Relaxed crystal structures

Zr8O3N2 (C2/m), relaxed in r2SCAN:
{"group": "C2/m", "cell": {"a": 10.509, "b": 6.49, "c": 5.663, "beta": 90.32}, "sites": [["Zr", "4i", 0.1308, 0, 0.3236], ["Zr", "4i", 0.3708, 0, 0.6709], ["Zr", "8j", 0.1284, 0.248, 0.8413], ["O", "2a", 0, 0, 0], ["O", "4h", 0, 0.245, 0.5], ["N", "4i", 0.2572, 0, 0.0035]]}

Zr8O3N2 (R-3m), relaxed in r2SCAN:
{"group": "R-3m", "cell": {"a": 6.434, "c": 16.054}, "sites": [["Zr", "6c", 0, 0, 0.2503], ["Zr", "18h", 0.4983, 0.5017, 0.2521], ["N", "3a", 0, 0, 0], ["N", "3b", 0, 0, 0.5], ["O", "9d", 0.5, 0, 0.5]]}

Ti3IrN (Imma), relaxed in r2SCAN:
{"group": "Imma", "cell": {"a": 5.773, "b": 8.095, "c": 5.809}, "sites": [["Ti", "4e", 0, 0.25, 0.0791], ["Ti", "8g", 0.25, 0.5452, 0.25], ["Ir", "4e", 0, 0.25, 0.5066], ["N", "4a", 0, 0, 0]]}

Ti3IrN (Cmcm), relaxed in r2SCAN:
{"group": "Cmcm", "cell": {"a": 2.986, "b": 10.969, "c": 8.204}, "sites": [["Ti", "4c", 0, 0.453, 0.25], ["Ti", "8f", 0, 0.1268, 0.0519], ["Ir", "4c", 0, 0.7568, 0.25], ["N", "4b", 0, 0.5, 0]]}

Ti3IrN (Imma), relaxed in PBEsol:
{"group": "Imma", "cell": {"a": 5.736, "b": 8.022, "c": 5.777}, "sites": [["Ti", "4e", 0, 0.25, 0.0764], ["Ti", "8g", 0.25, 0.5435, 0.25], ["Ir", "4e", 0, 0.25, 0.5048], ["N", "4a", 0, 0, 0]]}

Ti3IrN (Cmcm), relaxed in PBEsol:
{"group": "Cmcm", "cell": {"a": 2.96, "b": 10.883, "c": 8.163}, "sites": [["Ti", "4c", 0, 0.4541, 0.25], ["Ti", "8f", 0, 0.1267, 0.0496], ["Ir", "4c", 0, 0.7563, 0.25], ["N", "4b", 0, 0.5, 0]]}

Ba3CoN3 (P63/m), relaxed in r2SCAN:
{"group": "P6_3/m", "cell": {"a": 8.213, "c": 5.464}, "sites": [["Ba", "6h", 0.3644, 0.0697, 0.25], ["Co", "2c", "1/3", "2/3", 0.25], ["N", "6h", 0.126, 0.6858, 0.25]]}

Ba3CoN3 (P63/m), no spin, relaxed in r2SCAN:
{"group": "P6_3/m", "cell": {"a": 7.957, "c": 5.562}, "sites": [["Ba", "6h", 0.365, 0.09, 0.25], ["Co", "2c", "1/3", "2/3", 0.25], ["N", "6h", 0.1249, 0.6809, 0.25]]}
